Relaxed point defects in MgZnS2 (P-4m2)

Each is one defect in a periodic cell, named by the atoms that it adds and removes. Nearby atoms may have rearranged, and its site needn't be the most stable one. Unless it was free, the lattice is the bulk crystal's, which may come from another functional.

One S vacancy (Mg12S23Zn12, charge +2), relaxed in r2SCAN:
47
Lattice="-3.9008 -7.8016 -5.5449 3.9008 -7.8016 5.5449 -7.8016 3.9008 5.5449" pbc="T T T"
Zn -6.367 -5.859 -2.443
S -2.005 -11.707 -1.514
S -5.853 -7.815 -1.457
S -1.932 -7.82 -1.438
S -5.844 -3.903 -1.45
S -1.925 -3.875 -1.433
Mg -3.903 -7.768 0.012
Mg -3.892 -3.927 0.02
Mg 0.019 -7.811 0.072
Mg -7.785 -3.898 0.05
Mg 0.025 -3.891 0.074
S -3.912 -9.741 1.418
S -3.906 -1.965 1.445
S -7.743 -1.926 1.45
S -0.032 -9.812 1.483
S -7.776 -5.864 1.456
S -0.018 -5.852 1.464
S -3.886 -5.848 1.463
S -0.009 -1.888 1.479
Zn -5.847 -9.752 2.723
Zn -9.729 -5.839 2.714
Zn -2.023 -9.745 2.764
Zn -1.954 -5.853 2.792
Zn -5.812 -5.842 2.76
Zn -5.795 -1.95 2.806
Zn -1.995 -1.974 2.759
Zn -9.221 -1.945 3.135
S -5.769 -11.699 4.049
S -5.795 -7.827 4.071
S -1.952 -7.817 4.073
S 1.898 -7.8 4.055
S -5.878 -3.912 4.099
S -1.962 -3.894 4.08
S -5.854 0.015 4.112
Mg -7.806 -7.391 5.186
Mg -3.871 -7.771 5.545
Mg -0.027 -7.845 5.534
Mg -3.908 -3.899 5.525
Mg -0.026 -3.871 5.523
Mg -3.907 -0.036 5.577
S -0.032 -5.857 6.942
S -3.916 -5.839 7
S -3.903 -1.976 7.011
Zn -5.857 -5.857 8.271
Zn -1.967 -5.882 8.28
Zn -5.855 -1.961 8.268
Mg -3.888 -4.309 10.726

One S vacancy (Mg12S23Zn12, charge -2), relaxed in r2SCAN:
47
Lattice="-3.9008 -7.8016 -5.5449 3.9008 -7.8016 5.5449 -7.8016 3.9008 5.5449" pbc="T T T"
Mg -3.908 -7.4 -5.103
S -5.834 -7.749 -1.55
S -5.857 -3.992 -1.568
S -1.921 -7.757 -1.505
S -1.945 -3.947 -1.512
S -1.869 -11.722 -1.361
Mg -3.894 -7.796 -0.09
Mg -7.77 -3.912 -0.062
Mg -3.914 -3.933 -0.097
Mg -3.884 -11.728 0.02
Mg -0.013 -7.852 -0.018
Mg -7.735 -7.791 -0.041
Mg -0.042 -3.864 -0.012
Mg -0.003 -12.096 0.437
S -3.946 -9.73 1.438
S -7.769 -5.859 1.447
S -3.918 -5.866 1.441
S 0.02 -5.857 1.448
S -7.557 -1.983 1.388
S -3.806 -1.989 1.413
S -0.022 -9.816 1.478
S 0.075 -1.888 1.466
Zn -1.798 -13.647 2.122
Zn -9.917 -1.954 2.15
Zn -1.951 -5.847 2.743
Zn -1.987 -9.791 2.784
Zn -5.864 -9.742 2.835
Zn -9.693 -5.866 2.849
Zn -5.854 -5.905 2.816
Zn -5.728 -1.951 2.766
Zn -1.873 -1.921 2.77
Zn 1.898 -9.723 2.873
Zn 1.952 -5.855 2.852
S -1.969 -7.797 4.062
S -5.814 -3.913 4.103
S -1.935 -3.892 4.08
S -5.847 -0.01 4.13
S -5.961 -11.66 4.199
S -5.929 -7.821 4.194
S 1.999 -7.775 4.205
Mg -3.914 -7.82 5.568
Mg -0.023 -7.772 5.57
Mg -3.875 -3.899 5.571
S -4.002 -5.841 7.014
S -0.28 -5.839 6.998
S -3.906 -1.934 7.009
Zn -2.11 -5.805 8.401

One S vacancy (Mg12S23Zn12, charge +1, atomic moments summing to 0.2 μB), relaxed in r2SCAN:
47
Lattice="-3.9008 -7.8016 -5.5449 3.9008 -7.8016 5.5449 -7.8016 3.9008 5.5449" pbc="T T T"
Zn -6.203 -5.852 -2.594
S -1.947 -11.714 -1.478
S -5.846 -7.802 -1.48
S -1.948 -7.809 -1.456
S -5.844 -3.902 -1.475
S -1.949 -3.887 -1.458
Mg -0.012 -11.829 -0.013
Mg 0.014 -7.859 0.03
Mg -3.907 -7.777 0.005
Mg -7.809 -3.914 -0.003
Mg -3.904 -3.931 0.011
Mg 0.014 -3.843 0.03
S -0.008 -9.862 1.439
S -3.909 -9.749 1.421
S -7.79 -5.858 1.444
S -0.005 -5.851 1.418
S -3.883 -1.955 1.427
S -7.736 -1.942 1.42
S 0.009 -1.846 1.449
S -3.907 -5.857 1.466
Zn -1.968 -9.744 2.726
Zn -9.732 -5.866 2.745
Zn -1.947 -1.97 2.745
Zn -5.848 -9.748 2.751
Zn -5.853 -5.855 2.784
Zn -1.939 -5.854 2.756
Zn -5.789 -1.95 2.786
Zn -9.352 -1.947 3.005
S -5.851 -11.691 4.084
S -5.863 -7.821 4.098
S -1.948 -7.816 4.054
S 1.954 -7.802 4.082
S -5.862 -3.901 4.087
S -1.948 -3.901 4.068
S -5.848 0.003 4.098
Mg -7.804 -11.585 5.53
Mg -3.893 -7.781 5.509
Mg -0.007 -7.82 5.51
Mg -3.898 -3.894 5.523
Mg 0 -3.881 5.507
Mg -3.902 -0.023 5.559
S -3.922 -5.848 6.975
S -0.069 -5.849 6.956
S -3.903 -1.965 6.999
Zn -2.014 -5.856 8.323
Zn -5.856 -5.836 8.282
Zn -5.865 -1.962 8.292

One S vacancy (Mg12S23Zn12, charge -1, atomic moments summing to 0.5 μB), relaxed in r2SCAN:
47
Lattice="-3.9008 -7.8016 -5.5449 3.9008 -7.8016 5.5449 -7.8016 3.9008 5.5449" pbc="T T T"
Mg -3.897 -7.495 -5.2
Zn -5.653 -5.853 -3.197
S -5.827 -7.746 -1.565
S -5.832 -3.979 -1.564
S -1.952 -7.756 -1.522
S -1.957 -3.956 -1.532
S -1.883 -11.722 -1.371
Mg -7.751 -7.795 -0.053
Mg -3.906 -7.793 -0.066
Mg -7.764 -3.92 -0.06
Mg -3.905 -3.936 -0.068
Mg -3.899 -11.709 0.01
Mg -0.023 -7.83 -0.026
Mg -0.029 -3.882 -0.029
Mg -0.011 -12.003 0.341
S -3.93 -9.727 1.447
S -7.78 -5.866 1.437
S 0.018 -5.854 1.448
S -7.698 -1.984 1.411
S -3.865 -1.98 1.411
S 0.006 -9.79 1.47
S -3.933 -5.868 1.456
S 0.041 -1.914 1.46
Zn -9.941 -1.957 2.385
Zn -1.954 -5.843 2.742
Zn -1.957 -9.767 2.768
Zn -5.862 -9.74 2.823
Zn 1.944 -9.715 2.843
Zn -9.708 -5.876 2.815
Zn -5.877 -5.907 2.821
Zn 1.962 -5.856 2.824
Zn -5.803 -1.969 2.756
Zn -1.921 -1.944 2.756
S -1.96 -7.793 4.067
S -5.84 -3.917 4.096
S -1.947 -3.895 4.083
S -5.848 -0.014 4.097
S -5.93 -11.664 4.182
S -5.923 -7.831 4.201
S 2.011 -7.772 4.199
Mg -3.902 -7.812 5.56
Mg -0.017 -7.775 5.557
Mg -3.894 -3.892 5.559
S -3.941 -5.838 7.009
S -0.131 -5.835 7.01
S -3.897 -1.929 6.999
Zn -2.028 -5.811 8.379

One Mg vacancy (Mg11S24Zn12, charge -2), relaxed in r2SCAN:
47
Lattice="-3.9008 -7.8016 -5.5449 3.9008 -7.8016 5.5449 -7.8016 3.9008 5.5449" pbc="T T T"
Zn -2.032 -9.756 -2.808
Zn -5.771 -5.838 -2.82
Zn -2.044 -5.834 -2.805
S -1.936 -11.712 -1.468
S -1.953 -3.885 -1.454
S -5.861 -7.794 -1.443
S -1.942 -7.796 -1.437
S -5.872 -3.895 -1.427
Mg 0.001 -11.802 0.026
Mg -3.87 -11.722 -0.002
Mg -3.903 -7.802 -0.014
Mg -0.004 -7.807 0.006
Mg -7.902 -3.898 -0.039
Mg -3.9 -3.888 -0.006
Mg -0.011 -3.8 0.032
S -0.002 -13.715 1.431
S -3.901 -9.752 1.441
S -0.008 -9.778 1.429
S -0.012 -5.833 1.425
S -0.002 -1.885 1.442
S -7.81 -5.844 1.452
S -3.9 -5.85 1.459
S -7.818 -1.958 1.462
S -3.89 -1.95 1.461
Zn -1.865 -1.952 2.741
Zn -5.862 -9.841 2.811
Zn -1.942 -9.769 2.766
Zn 1.937 -9.679 2.807
Zn -5.87 -5.862 2.768
Zn -1.929 -5.862 2.779
Zn 1.929 -5.931 2.813
Zn -5.854 -1.934 2.753
S -5.921 -11.708 4.103
S -5.841 -7.81 4.085
S -1.926 -7.814 4.097
S 2.006 -7.807 4.099
S -5.848 -3.898 4.086
S -1.946 -3.916 4.111
S -5.861 0 4.091
Mg -3.893 -7.816 5.545
Mg 0.102 -7.8 5.515
Mg -3.911 0.006 5.543
Mg -3.901 -3.904 5.56
S -3.902 -5.867 6.981
S 0.011 -5.86 7
S -3.913 -1.943 6.986
Zn -1.937 -5.777 8.35

One Mg vacancy (Mg11S24Zn12, charge -1, atomic moments summing to 0.7 μB), relaxed in r2SCAN:
47
Lattice="-3.9008 -7.8016 -5.5449 3.9008 -7.8016 5.5449 -7.8016 3.9008 5.5449" pbc="T T T"
Zn -1.995 -9.73 -2.779
Zn -5.816 -5.875 -2.787
Zn -2 -5.857 -2.766
S -1.944 -11.713 -1.476
S -1.97 -3.882 -1.463
S -5.869 -7.808 -1.429
S -1.94 -7.8 -1.409
S -5.889 -3.913 -1.445
Mg -3.879 -11.715 -0.002
Mg -3.91 -7.8 0.007
Mg 0.011 -7.804 0.02
Mg -7.912 -3.898 -0.023
Mg -3.919 -3.896 -0.003
Mg -0.016 -3.797 -0.004
S -3.893 -9.757 1.447
S -0.004 -9.801 1.426
S 0.013 -5.813 1.443
S 0.004 -13.725 1.48
S -7.815 -5.84 1.459
S -3.896 -5.847 1.465
S -7.824 -1.954 1.458
S -3.903 -1.952 1.457
S -0.013 -1.886 1.489
Zn -5.857 -9.806 2.786
Zn -1.937 -9.771 2.763
Zn 1.948 -9.69 2.78
Zn -5.862 -5.852 2.773
Zn -1.928 -5.862 2.776
Zn -5.864 -1.936 2.756
Zn -1.923 -1.945 2.764
S -5.929 -11.698 4.072
S -5.834 -7.809 4.079
S -1.9 -7.817 4.087
S 2.026 -7.81 4.084
S -5.854 -3.892 4.083
S -1.943 -3.911 4.099
S -5.868 0.013 4.08
Mg -7.791 -7.91 5.537
Mg -3.876 -7.819 5.529
Mg 0.106 -7.806 5.529
Mg -3.904 -3.9 5.543
Mg -3.927 0.015 5.544
S -3.905 -5.865 6.963
S 0.008 -5.857 7
S -3.898 -1.94 6.973
Zn -1.961 -5.793 8.321
Zn -5.828 -2.011 8.336

One Zn vacancy (Mg12S24Zn11, charge -2), relaxed in r2SCAN:
47
Lattice="-3.9008 -7.8016 -5.5449 3.9008 -7.8016 5.5449 -7.8016 3.9008 5.5449" pbc="T T T"
Mg -3.922 -7.757 -5.494
Zn -5.814 -5.845 -2.833
Zn -1.954 -9.698 -2.707
S -1.946 -11.713 -1.464
S -5.861 -7.807 -1.458
S -5.88 -3.903 -1.456
S -1.96 -3.875 -1.451
S -1.955 -7.833 -1.435
Mg -0.046 -7.815 -0.051
Mg -3.864 -3.882 -0.058
Mg -0.063 -3.885 -0.052
Mg -3.882 -11.706 0.006
Mg -7.798 -7.79 -0.001
Mg -3.857 -7.802 -0.046
Mg -0.015 -11.748 0.055
Mg -7.8 -3.848 0.054
S -0.046 -13.656 1.443
S -3.91 -5.841 1.439
S 0.008 -5.848 1.428
S -7.755 -1.944 1.445
S -3.925 -9.749 1.46
S 0.006 -9.738 1.456
S -7.797 -5.86 1.459
S 0.019 -1.964 1.453
S -3.877 -1.943 1.452
Zn -1.948 -5.843 2.733
Zn -5.882 -1.94 2.709
Zn -1.941 -9.761 2.765
Zn 1.94 -9.803 2.841
Zn -5.86 -9.746 2.804
Zn 1.94 -5.852 2.776
Zn -5.848 -5.849 2.775
Zn -1.923 -1.945 2.753
S -5.863 -11.699 4.108
S -5.852 -7.793 4.115
S -1.957 -7.781 4.069
S 1.945 -7.786 4.087
S -5.832 -3.896 4.088
S -1.936 -3.904 4.094
S -5.844 0.003 4.107
Mg -0.006 -7.798 5.539
Mg -3.898 -3.901 5.539
Mg -3.889 -7.848 5.593
S -0.049 -5.851 7.008
S -3.915 -5.835 6.991
S -3.9 -1.949 6.998
Zn -1.989 -5.85 8.336

One Zn vacancy (Mg12S24Zn11, charge -1, atomic moments summing to 0.7 μB), relaxed in r2SCAN:
47
Lattice="-3.9008 -7.8016 -5.5449 3.9008 -7.8016 5.5449 -7.8016 3.9008 5.5449" pbc="T T T"
Zn -5.833 -5.851 -2.827
S -1.936 -11.711 -1.454
S -5.873 -7.804 -1.465
S -5.891 -3.902 -1.461
S -1.963 -7.898 -1.395
S -1.947 -3.821 -1.429
Mg -0.023 -15.553 0.039
Mg -3.89 -11.707 0.007
Mg -7.801 -7.791 0.001
Mg -3.917 -7.805 -0.015
Mg -3.907 -3.912 -0.048
Mg -7.819 -3.848 0.043
Mg 0.007 -11.757 0.054
S -0.006 -9.739 1.44
S -3.909 -5.85 1.441
S 0.009 -5.84 1.438
S -3.88 -1.961 1.434
S -0.028 -13.664 1.476
S -3.921 -9.755 1.461
S -7.793 -5.85 1.453
S 0.011 -1.952 1.457
S -7.755 -1.934 1.463
Zn -1.951 -5.842 2.742
Zn -5.866 -1.937 2.728
Zn -1.947 -9.755 2.769
Zn 1.945 -9.768 2.773
Zn -5.863 -9.747 2.799
Zn -5.847 -5.851 2.776
Zn -9.743 -5.836 2.783
Zn -1.939 -1.947 2.764
S -5.87 -11.695 4.105
S -5.852 -7.793 4.109
S -1.96 -7.785 4.067
S 1.94 -7.798 4.082
S -5.825 -3.894 4.079
S -1.935 -3.903 4.089
S -5.838 0.004 4.097
Mg -0.017 -7.802 5.537
Mg -7.795 -3.889 5.512
Mg -3.89 -3.892 5.536
Mg -7.815 0.017 5.518
Mg -3.894 -7.833 5.579
S -0.044 -5.856 7.002
S -3.906 -5.831 6.985
S -3.901 -1.944 6.999
Zn -1.979 -5.844 8.337
Zn -5.851 -1.952 8.315

One interstitial S atom (Mg12S25Zn12, charge -2), loosely relaxed in r2SCAN:
49
Lattice="-3.9008 -7.8016 -5.5449 3.9008 -7.8016 5.5449 -7.8016 3.9008 5.5449" pbc="T T T"
Zn -6.306 -5.866 -2.56
S -1.865 -11.741 -1.478
S -1.913 -7.774 -1.481
S -1.973 -3.912 -1.495
S -6.039 -3.838 -1.354
S -5.916 -7.873 -1.329
Mg -3.962 -3.881 -0.074
Mg -3.793 -11.797 0.018
Mg -3.875 -7.798 -0.031
Mg -0.025 -3.882 -0.004
Mg -8.026 -3.632 0.076
Mg -7.797 -7.776 0.166
S -3.894 -9.79 1.385
S -0.036 -9.817 1.39
S 0.008 -5.879 1.423
S -3.824 -5.814 1.367
S -7.801 -5.702 1.396
S 0.108 -1.895 1.434
S -3.651 -1.991 1.454
S -0.649 -13.638 1.674
S -7.214 -1.927 1.699
Zn -5.806 -5.719 2.623
Zn -1.969 -9.802 2.736
Zn 1.889 -9.753 2.735
Zn -9.651 -1.933 2.665
Zn -5.852 -9.789 2.773
Zn -9.67 -5.859 2.781
Zn -1.932 -5.889 2.77
Zn 1.949 -5.913 2.776
Zn -1.77 -1.948 2.806
Zn -5.431 -1.944 2.978
S -5.854 -7.645 3.798
S -5.943 -11.901 3.861
S -1.995 -7.848 4.061
S 1.964 -7.839 4.105
S -1.852 -3.941 4.104
S -5.7 -3.946 4.16
S -5.787 0.007 4.235
Mg -4.043 -8.083 5.53
Mg -0.021 -7.877 5.523
Mg -7.737 -3.938 5.494
Mg -7.716 -11.471 5.622
Mg -7.671 -8.029 5.586
Mg -3.783 -4.015 5.597
S -5.887 -9.732 5.935
S -4.042 -6.029 6.901
S -0.235 -5.956 6.953
S -3.921 -2.026 6.993
Zn -2.151 -6.037 8.234

One interstitial S atom (Mg12S25Zn12, charge -1, atomic moments summing to 0.7 μB), relaxed in r2SCAN:
49
Lattice="-3.9008 -7.8016 -5.5449 3.9008 -7.8016 5.5449 -7.8016 3.9008 5.5449" pbc="T T T"
Zn -6.2 -5.841 -2.553
S -1.884 -11.664 -1.623
S -5.818 -7.817 -1.378
S -1.838 -7.801 -1.412
S -1.922 -3.898 -1.4
S -5.981 -3.868 -1.346
Mg -3.698 -11.845 0.013
Mg -3.816 -7.804 0.006
Mg -3.929 -3.894 -0.009
Mg -7.756 -7.766 0.086
Mg 0.012 -3.868 0.079
Mg -8.06 -3.701 0.067
S -1.162 -13.598 1.049
S -0.039 -9.871 1.41
S -3.854 -9.817 1.373
S 0.005 -5.889 1.432
S -3.812 -5.836 1.424
S -7.761 -5.735 1.397
S 0.085 -1.841 1.423
S -3.677 -1.964 1.473
S -7.294 -1.939 1.601
Zn -5.834 -9.808 2.664
Zn 1.877 -9.815 2.732
Zn -9.676 -5.792 2.723
Zn -5.788 -5.797 2.67
Zn -1.964 -9.804 2.761
Zn -1.905 -5.904 2.813
Zn -1.775 -1.954 2.815
Zn -5.471 -1.957 2.945
Zn -9.261 -1.929 2.946
S -5.932 -11.798 3.913
S -5.823 -7.773 3.858
S 1.916 -7.871 3.99
S -1.98 -7.866 4.1
S -5.716 -3.958 4.132
S -1.807 -3.936 4.111
S -5.809 -0.014 4.215
Mg -7.724 -7.913 5.448
Mg -7.813 -11.568 5.5
Mg -4.041 -7.999 5.543
Mg 0.024 -7.824 5.538
Mg -7.691 -3.974 5.573
Mg -3.765 -4.005 5.557
S -6.271 -9.751 6.428
S -4.036 -5.99 6.926
S -3.901 -2.006 6.934
S -0.28 -5.938 7.03
Zn -2.179 -5.991 8.306
Zn -5.838 -1.987 8.276

One interstitial Mg atom (Mg13S24Zn12, charge +2), loosely relaxed in r2SCAN:
49
Lattice="-3.9008 -7.8016 -5.5449 3.9008 -7.8016 5.5449 -7.8016 3.9008 5.5449" pbc="T T T"
Mg -3.892 -7.803 -2.774
Zn -5.998 -5.707 -2.774
S -1.956 -11.748 -1.462
S -5.813 -7.811 -1.439
S -1.968 -7.796 -1.43
S -5.84 -3.877 -1.429
S -1.957 -3.858 -1.444
Mg -7.801 -3.892 0.001
Mg -3.9 -3.904 0.016
Mg 0.048 -7.8 0.07
Mg -3.899 -7.79 0.248
S -0.007 -13.684 1.429
S -0.017 -9.781 1.443
S -7.746 -5.848 1.443
S -0.018 -5.817 1.438
S -7.765 -1.941 1.439
S -3.931 -1.939 1.435
S -0.001 -1.922 1.432
S -3.892 -9.803 1.487
S -3.899 -5.793 1.519
Zn -5.85 -9.755 2.772
Zn -1.94 -9.746 2.778
Zn -9.603 -5.995 2.757
Zn -1.932 -5.853 2.788
Zn -5.836 -5.846 2.835
Zn -2.102 -2.103 2.777
Zn -5.846 -1.95 2.793
Zn -9.601 -1.804 2.768
S -5.797 -11.723 4.043
S 1.892 -7.811 4.029
S -5.843 -7.819 4.093
S -1.948 -7.803 4.063
S -5.875 -3.885 4.104
S -1.958 -3.927 4.128
S -5.822 0.005 4.093
Mg -7.793 -7.767 5.491
Mg -3.882 -7.789 5.524
Mg -0.018 -7.803 5.515
Mg 0 -3.902 5.545
Mg -7.784 -0.031 5.488
Mg -3.926 -3.907 5.563
Mg -3.927 -0.014 5.583
S -3.909 -5.862 6.993
S -0.026 -5.865 6.973
S -3.895 -1.952 7.006
Zn -5.857 -5.851 8.268
Zn -1.968 -5.874 8.292
Zn -5.863 -1.971 8.269
Mg -3.908 -3.906 10.835

One interstitial Mg atom (Mg13S24Zn12, charge +1, atomic moments summing to 0.5 μB), loosely relaxed in r2SCAN:
49
Lattice="-3.9008 -7.8016 -5.5449 3.9008 -7.8016 5.5449 -7.8016 3.9008 5.5449" pbc="T T T"
Mg -3.884 -7.808 -2.773
Zn -6.006 -5.716 -2.773
S -1.952 -11.759 -1.453
S -5.802 -7.806 -1.419
S -1.982 -7.792 -1.39
S -5.847 -3.868 -1.432
S -1.961 -3.843 -1.439
Mg -7.814 -7.809 0.038
Mg -7.801 -3.891 0.007
Mg -3.906 -3.9 0.01
Mg 0.034 -7.8 0.068
Mg -3.902 -7.784 0.259
S -0.029 -13.701 1.401
S -0.018 -9.788 1.431
S -7.719 -5.847 1.442
S -0.003 -5.811 1.428
S -7.763 -1.939 1.439
S -3.947 -1.943 1.434
S -0.003 -1.912 1.404
S -3.894 -9.805 1.492
S -3.877 -5.781 1.526
Zn -5.851 -9.755 2.772
Zn -1.937 -9.745 2.779
Zn -9.6 -5.983 2.762
Zn -5.816 -5.838 2.827
Zn -1.908 -5.848 2.794
Zn -2.094 -2.101 2.77
Zn -5.85 -1.955 2.787
Zn -9.625 -1.807 2.767
S -5.798 -11.725 4.041
S 1.878 -7.812 4.02
S -5.838 -7.814 4.094
S -1.943 -7.801 4.062
S -5.875 -3.886 4.117
S -1.956 -3.934 4.135
S -5.819 -0.001 4.099
Mg -7.793 -7.785 5.492
Mg -3.874 -7.797 5.523
Mg -0.018 -7.81 5.522
Mg 0.002 -3.902 5.543
Mg -7.789 -0.016 5.486
Mg -3.919 -3.91 5.562
S -3.915 -5.867 6.987
S -0.049 -5.865 6.966
S -3.893 -1.953 7.001
Zn -5.864 -5.853 8.268
Zn -1.976 -5.881 8.29
Zn -5.858 -1.967 8.278
Mg -3.921 -3.909 10.826

One interstitial Zn atom (Mg12S24Zn13, charge +2), relaxed in r2SCAN:
49
Lattice="-3.9008 -7.8016 -5.5449 3.9008 -7.8016 5.5449 -7.8016 3.9008 5.5449" pbc="T T T"
Zn -3.895 -7.805 -2.772
Zn -5.996 -5.712 -2.772
S -1.955 -11.749 -1.459
S -5.799 -7.811 -1.466
S -1.99 -7.799 -1.46
S -5.844 -3.877 -1.43
S -1.954 -3.853 -1.437
Mg -7.804 -3.888 0.002
Mg -3.904 -3.903 0.016
Mg 0.045 -7.801 0.07
Mg -3.901 -7.792 0.208
S -0.017 -9.784 1.445
S -7.748 -5.848 1.439
S -0.015 -5.815 1.439
S -7.768 -1.938 1.442
S -3.932 -1.938 1.436
S -0.004 -13.703 1.461
S -3.894 -9.794 1.478
S -3.901 -5.805 1.506
S -0.002 -1.905 1.461
Zn -5.847 -9.757 2.771
Zn -1.945 -9.746 2.777
Zn -9.605 -5.995 2.757
Zn -5.834 -5.857 2.825
Zn -1.938 -5.856 2.783
Zn -2.099 -2.1 2.777
Zn -5.848 -1.95 2.793
Zn -9.605 -1.803 2.775
S 1.904 -7.809 4.041
S -5.806 -11.718 4.052
S -5.842 -7.823 4.097
S -1.946 -7.803 4.061
S -5.882 -3.892 4.097
S -1.963 -3.929 4.123
S -5.815 0.011 4.091
Mg -7.791 -7.771 5.493
Mg -3.878 -7.787 5.524
Mg -0.016 -7.802 5.515
Mg -0.006 -3.9 5.543
Mg -7.776 -0.027 5.487
Mg -3.931 -3.91 5.558
Mg -3.924 -0.015 5.586
S -3.908 -5.861 6.995
S -0.024 -5.861 6.972
S -3.892 -1.955 7.002
Zn -1.964 -5.862 8.291
Zn -5.854 -5.844 8.274
Zn -5.857 -1.976 8.274
Mg -3.905 -3.904 10.875

One interstitial Zn atom (Mg12S24Zn13, charge +1, atomic moments summing to 0.5 μB), loosely relaxed in r2SCAN:
49
Lattice="-3.9008 -7.8016 -5.5449 3.9008 -7.8016 5.5449 -7.8016 3.9008 5.5449" pbc="T T T"
Zn -3.876 -7.803 -2.771
Zn -6.007 -5.719 -2.778
S -5.787 -7.814 -1.473
S -1.992 -7.797 -1.451
S -1.942 -11.782 -1.442
S -5.848 -3.869 -1.436
S -1.949 -3.815 -1.414
Mg 0.02 -7.802 0.046
Mg -7.801 -3.886 0.004
Mg -3.909 -3.898 0.013
Mg -3.898 -7.787 0.199
S -0.026 -9.779 1.425
S -7.707 -5.856 1.424
S -0.009 -5.822 1.421
S -7.767 -1.935 1.442
S -3.956 -1.94 1.437
S -0.023 -13.711 1.458
S -3.897 -9.793 1.48
S -3.88 -5.8 1.51
S 0.005 -1.893 1.466
Zn -5.849 -9.761 2.774
Zn -1.943 -9.745 2.777
Zn -9.58 -6.004 2.769
Zn -5.815 -5.852 2.821
Zn -1.917 -5.853 2.787
Zn -2.095 -2.103 2.759
Zn -5.859 -1.951 2.79
Zn -9.619 -1.783 2.789
S 1.895 -7.807 4.029
S -5.819 -11.724 4.057
S -5.844 -7.823 4.102
S -1.941 -7.801 4.059
S -5.878 -3.892 4.111
S -1.959 -3.935 4.127
S -5.829 0.008 4.107
Mg -7.792 -7.796 5.512
Mg -3.871 -7.797 5.523
Mg -0.012 -7.809 5.518
Mg -0.001 -3.902 5.54
Mg -7.784 0 5.515
Mg -3.922 -3.912 5.558
Mg -3.902 -0.01 5.563
S -3.921 -5.866 6.987
S -0.055 -5.863 6.966
S -3.886 -1.949 6.991
Zn -1.981 -5.873 8.29
Zn -5.868 -5.841 8.273
Zn -5.855 -1.974 8.272
Mg -3.928 -3.905 10.889

S in place of one Mg atom (Mg11S25Zn12, charge +2), loosely relaxed in r2SCAN:
48
Lattice="-3.9008 -7.8016 -5.5449 3.9008 -7.8016 5.5449 -7.8016 3.9008 5.5449" pbc="T T T"
Zn -1.953 -5.866 -2.759
Zn -5.875 -5.837 -2.728
S -5.828 -7.801 -1.47
S -1.953 -11.652 -1.429
S -1.948 -7.8 -1.443
S -5.946 -3.9 -1.409
S -1.981 -3.929 -1.424
Mg -3.921 -11.68 0.016
Mg -3.894 -7.81 0.014
Mg -3.956 -3.926 0.014
Mg -7.86 -3.91 0.084
S -7.811 -5.885 1.443
S -3.899 -1.96 1.442
S -7.835 -1.936 1.449
S -0.025 -13.502 1.516
S -3.894 -9.759 1.511
S 0.014 -9.71 1.531
S -3.887 -5.869 1.47
S 0.044 -5.891 1.504
S -0.008 -2.05 1.456
Zn -5.882 -9.512 2.639
Zn -5.863 -1.989 2.734
Zn -1.94 -9.749 2.845
Zn -1.942 -5.852 2.779
Zn -9.717 -5.811 2.777
Zn -5.842 -5.839 2.753
Zn -1.995 -1.941 2.788
S -6.104 -11.737 4.093
S -5.844 -7.773 4.113
S -1.842 -7.785 4.111
S 2.201 -7.829 4.113
S -5.863 -3.907 4.062
S -1.924 -3.894 4.072
S -5.867 -0.05 4.086
Mg -3.843 -7.833 5.493
Mg -7.782 -3.909 5.542
Mg -3.902 -3.901 5.473
Mg -7.814 -0.098 5.524
Mg -3.888 0.01 5.489
Mg 0.049 -7.786 5.63
Mg -7.795 -7.71 5.552
S -3.905 -5.863 6.934
S -0.022 -5.818 7.04
S -3.899 -1.951 6.954
Zn -2.006 -6.063 8.206
Zn -5.799 -6.041 8.234
Zn -5.794 -1.741 8.232
S -3.878 -3.937 10.903

S in place of one Mg atom (Mg11S25Zn12, charge +4), loosely relaxed in r2SCAN:
48
Lattice="-3.9008 -7.8016 -5.5449 3.9008 -7.8016 5.5449 -7.8016 3.9008 5.5449" pbc="T T T"
Zn -6.165 -5.892 -2.591
S -2.028 -4.007 -1.493
S -5.929 -3.921 -1.471
S -1.992 -11.632 -1.444
S -5.832 -7.816 -1.443
S -1.921 -7.809 -1.38
Mg -3.962 -11.625 0.013
Mg -3.977 -3.971 -0.005
Mg -3.894 -7.811 0.059
Mg -7.804 -3.907 0.084
S -0.023 -13.981 1.235
S -0.02 -1.644 1.223
S -7.734 -5.88 1.436
S -3.94 -1.974 1.39
S -7.767 -1.917 1.403
S -3.92 -9.753 1.53
S -0.007 -9.81 1.494
S -3.874 -5.865 1.471
S 0.037 -5.793 1.472
Zn -5.886 -9.417 2.626
Zn -1.956 -9.738 2.811
Zn -5.781 -5.809 2.784
Zn -1.939 -5.827 2.753
Zn -5.846 -1.999 2.753
Zn -9.402 -5.783 2.944
Zn -9.466 -2.056 2.882
Zn -2.246 -1.92 2.888
S -1.924 -3.86 4.033
S -1.817 -7.773 4.053
S -5.829 -7.742 4.132
S -5.863 -3.89 4.083
S -5.85 -0.052 4.097
S -6.178 -11.705 4.288
S 2.252 -7.806 4.298
Mg -7.842 -0.041 5.433
Mg -7.804 -7.782 5.474
Mg -3.802 -7.791 5.455
Mg -3.892 -3.891 5.47
Mg -3.899 -0.017 5.535
S -7.798 3.885 5.534
Mg 0.002 -7.774 5.632
Mg -7.733 -3.905 5.621
S -3.919 -5.845 6.935
S -0.092 -5.79 7.016
S -3.889 -1.967 6.983
Zn -5.819 -6.172 8.13
Zn -2.052 -6.144 8.172
Zn -5.802 -1.655 8.16
